Relaxed point defects in BPd6 (P2/c)

Each is one defect in a periodic cell, named by the atoms that it adds and removes. Nearby atoms may have rearranged, and its site needn't be the most stable one. Unless it was free, the lattice is the bulk crystal's, which may come from another functional.

One interstitial H atom (B2HPd12), relaxed in r2SCAN with the lattice free:
15
Lattice="0.0045 0.0151 -5.0135 -0.0042 -5.7232 0.0172 -6.9528 -0.0051 -0.0304" pbc="T T T"
Pd -5.746 -3.502 -4.669
Pd -5.736 -0.706 -4.598
B -6.935 -4.86 -3.78
Pd -3.491 -4.925 -3.802
Pd -3.481 -2.172 -3.801
Pd -1.162 -0.712 -2.955
Pd -1.214 -3.516 -2.891
H -3.12 -0.667 -2.922
Pd -5.74 -5.014 -2.082
Pd -5.729 -2.215 -2.147
Pd -3.472 -3.6 -1.265
B -6.934 -0.851 -1.271
Pd -3.475 -0.75 -1.21
Pd -1.2 -5.009 -0.429
Pd -1.207 -2.212 -0.397
